Relaxed surfaces of GeZnK2S4 (C2/c)

Miller indices refer to the conventional cell with roughly a = 13.4 Å, b = 5.9 Å, c = 13.0 Å, beta = 121.3°. A slab's termination, or an adsorbate's site, needn't be the most stable one. Unless it was free, the lattice is the bulk crystal's, which may come from another functional.

A (001) slab (2 Ge, 4 K, 8 S and 2 Zn atoms), relaxed in r2SCAN:
16
Lattice="5.9017 0 0 -2.9509 6.6122 0 0 0 24.0162" pbc="T T F"
K -2.07 4.865 7.931
S 3.573 0.437 8.015
S 0.79 2.98 8.119
Ge 2.18 1.653 9.229
Zn 5.137 1.649 9.304
S 0.845 0.337 10.431
S 3.516 2.856 10.535
K 0.865 5.037 10.789
K 2.086 1.575 13.227
S -0.566 3.756 13.481
S 2.106 6.275 13.585
Zn -2.186 4.963 14.712
Ge 0.771 4.959 14.788
S 2.16 3.632 15.897
S -0.622 6.175 16.001
K 5.021 1.747 16.085

A (201) slab (6 Ge, 12 K, 24 S and 6 Zn atoms), relaxed in r2SCAN with the first 18 atoms held:
48
Lattice="5.9017 0 0 -2.9509 17.1985 0 0 0 29.5748" pbc="T T F"
K 2.086 0.413 12.536
K 0.865 4.685 12.828
S -0.586 14.273 13.374
Ge -0.774 8.123 13.735
Zn 2.182 8.123 13.735
S 3.77 9.878 13.672
S 3.77 6.369 13.797
S 5.315 1.974 14.096
K 0.865 11.562 14.642
K 2.086 15.833 14.933
S 0.586 8.223 15.479
Ge 0.774 2.073 15.84
Zn 3.719 2.073 15.84
S 2.132 3.828 15.778
S 2.132 0.319 15.903
S 3.537 13.123 16.201
K -0.865 5.512 16.747
K 3.816 9.783 17.038
S 3.633 2.975 7.877
K 0.826 17.026 8.8
Ge 2.205 3.025 9.541
Zn 5.182 2.981 9.602
S 0.834 4.783 9.609
S 0.873 1.248 9.656
S -0.631 14.159 9.893
K 3.835 6.12 10.446
K -0.784 11.06 11.003
S 3.536 3.067 11.341
Zn -2.206 14.24 11.627
Ge 0.764 14.219 11.611
S 2.108 15.982 11.599
S 2.119 12.46 11.722
S 0.585 8.071 11.97
S 5.317 2.126 17.605
Zn -0.745 13.156 17.947
S 0.832 14.935 17.853
S 0.843 11.414 17.975
Ge 2.186 13.177 17.963
S 2.366 7.13 18.233
K -2.167 16.335 18.571
K 2.066 4.077 19.129
S 3.582 13.236 19.682
S -0.873 8.949 19.919
S -0.834 5.414 19.965
Zn 0.719 7.216 19.973
Ge 3.696 7.172 20.034
K 2.125 10.37 20.775
S 2.269 7.222 21.698
